Relaxed surfaces of ZnTiO3 (R-3)

Miller indices refer to the conventional cell with roughly a = 5.1 Å, c = 13.9 Å. A slab's termination, or an adsorbate's site, needn't be the most stable one. Unless it was free, the lattice is the bulk crystal's, which may come from another functional.

A (0001) slab (18 O, 6 Ti and 6 Zn atoms), relaxed in r2SCAN+rVV10:
30
Lattice="5.0616 0 0 -2.5308 4.3835 0 0 0 27.7582" pbc="T T F"
Zn 0 0 7.94
O 1.849 0.047 8.175
O 4.096 1.578 8.175
O 1.647 2.758 8.175
Ti 0 2.922 9.004
Ti 2.531 1.461 9.475
O 0.859 1.601 10.353
O -1.573 2.839 10.353
O 0.715 4.326 10.353
Zn 0 0 11.234
Zn 0 2.922 11.935
O 1.553 0.084 12.785
O 4.213 1.303 12.785
O 1.827 2.997 12.785
Ti 2.531 1.461 13.578
Ti 0 0 14.18
O 3.38 0.158 14.973
O 0.978 1.377 14.973
O 3.235 2.848 14.973
Zn 0 2.922 15.823
Zn 2.531 1.461 16.525
O -0.715 1.518 17.405
O 1.573 3.005 17.405
O -0.859 4.243 17.405
Ti 0 0 18.283
Ti 0 2.922 18.754
O 0.681 1.414 19.583
O -1.647 3.086 19.583
O 0.965 4.267 19.583
Zn 2.531 1.461 19.819

A (10-17) slab (36 O, 12 Ti and 12 Zn atoms), relaxed in r2SCAN+rVV10:
60
Lattice="5.0616 0 0 -2.5308 11.2164 0 0 0 26.2208" pbc="T T F"
O -1.495 8.473 7.45
O 0.836 9.579 7.786
Zn -0.018 11.198 8.242
Ti 2.503 9.409 8.55
O -1.888 11.189 8.474
Ti -0.137 7.915 8.607
O -0.604 6.121 8.755
O 3.377 1.456 9.072
O 1.671 7.711 9.324
O 0.78 2.686 9.631
Zn 2.676 6.093 9.644
Zn -0.06 4.422 9.676
O -1.002 8.857 9.927
Ti -0.089 0.823 10.162
O 3.125 4.165 10.292
Ti 2.431 2.373 10.392
O 1.741 10.294 10.411
O 1.578 0.651 11.03
O 0.98 5.459 11.019
Zn 2.491 8.434 11.341
Zn -0.046 10.093 11.269
O 3.36 6.575 11.542
O 4.023 1.732 11.577
O 0.695 8.108 12.138
Ti 2.508 4.777 12.227
O 1.813 3.052 12.305
Ti -0.007 6.385 12.299
O -1.538 9.513 12.694
Zn -0.048 2.734 13.016
O -0.855 4.587 12.986
Zn 2.579 1.264 13.205
O 0.855 10.626 13.235
O 1.538 5.701 13.527
O 0.718 0.945 13.916
Ti 0.007 8.829 13.922
Ti 2.554 10.436 13.994
O -0.695 7.105 14.083
O 3.57 2.266 14.644
O 1.701 8.639 14.678
Zn 2.57 6.779 14.88
Zn 0.046 5.121 14.952
O 0.953 3.346 15.191
O -0.98 9.755 15.202
Ti 0.1 1.624 15.829
O 3.32 4.92 15.81
O 1.937 11.048 15.928
Ti 2.62 3.174 16.059
O 1.002 6.357 16.294
Zn 0.06 10.792 16.545
O 1.75 1.312 16.59
Zn 2.385 9.121 16.577
O -1.671 7.503 16.897
O 4.215 2.541 17.148
O 0.604 9.093 17.466
Ti 0.137 7.298 17.614
O 1.888 4.024 17.747
Ti 2.559 5.805 17.671
Zn 0.018 4.015 17.979
O -0.836 5.634 18.434
O 1.495 6.741 18.771

A (10-14) slab (24 O, 8 Ti and 8 Zn atoms), relaxed in r2SCAN+rVV10:
40
Lattice="5.0616 0 0 0 7.4401 0 0 0 25.3528" pbc="T T F"
O 0.932 6.151 7.384
O 1.766 3.449 8.084
O 3.245 7.251 8.075
Ti 2.241 5.226 8.338
Zn 2.369 1.496 8.527
Ti 4.864 6.711 8.679
Zn 0.007 3.201 8.949
O 4.065 4.885 8.861
O 0.536 1.069 9.093
O 1.423 5.752 9.884
O 3.466 2.226 10.038
O 4.288 6.936 10.753
O 0.794 3.15 10.882
Ti 5.015 1.188 11.022
Zn 5.053 4.979 11.254
Zn 2.471 6.513 11.444
Ti 2.496 2.75 11.551
O 1.63 0.866 11.757
O 3.221 4.461 11.849
O 4.027 1.778 12.534
O 1.035 5.662 12.819
O 1.84 2.979 13.504
O 3.432 6.574 13.596
Ti 2.565 4.69 13.801
Zn 2.59 0.927 13.909
Zn 0.009 2.461 14.099
Ti 0.047 6.252 14.33
O 4.268 4.29 14.471
O 0.773 0.504 14.6
O 1.595 5.214 15.315
O 3.639 1.688 15.468
O 4.525 6.371 16.26
Zn 5.055 4.24 16.403
O 0.996 2.555 16.492
Ti 0.198 0.729 16.674
Zn 2.692 5.944 16.826
Ti 2.82 2.214 17.015
O 1.817 0.189 17.278
O 3.295 3.991 17.269
O 4.13 1.289 17.969

A (0001) slab (30 O, 10 Ti and 10 Zn atoms), relaxed in r2SCAN+rVV10 with the first 20 atoms held:
50
Lattice="5.0616 0 0 -2.5308 4.3835 0 0 0 36.9657" pbc="T T F"
Ti 0 0 14.168
O 3.383 0.162 14.975
O 0.979 1.373 14.975
O 3.23 2.849 14.975
Zn 0 2.922 15.804
Zn 2.531 1.461 16.558
O -0.699 1.534 17.387
O 1.552 3.011 17.387
O -0.853 4.222 17.387
Ti 0 0 18.194
Ti 0 2.922 18.772
O 0.699 1.388 19.578
O -1.678 3.084 19.578
O 0.979 4.295 19.578
Zn 2.531 1.461 20.408
Zn 0 0 21.161
O 1.832 0.073 21.991
O 4.082 1.55 21.991
O 1.678 2.76 21.991
Ti 0 2.922 22.798
Zn 0 0 7.937
O 1.849 0.047 8.172
O 4.096 1.578 8.172
O 1.647 2.758 8.172
Ti 0 2.922 9.002
Ti 2.531 1.461 9.474
O 0.859 1.601 10.351
O -1.573 2.839 10.351
O 0.715 4.326 10.351
Zn 0 0 11.23
Zn 0 2.922 11.932
O 1.554 0.085 12.783
O 4.211 1.304 12.783
O 1.827 2.995 12.783
Ti 2.531 1.461 13.585
Ti 2.531 1.461 23.38
O 0.85 1.618 24.183
O -1.554 2.838 24.183
O 0.704 4.311 24.183
Zn 0 0 25.033
Zn 0 2.922 25.735
O 1.573 0.083 26.615
O 4.203 1.321 26.615
O 1.816 2.979 26.615
Ti 2.531 1.461 27.492
Ti 0 0 27.964
O 3.415 0.164 28.793
O 0.966 1.344 28.793
O 3.212 2.875 28.793
Zn 0 2.922 29.028
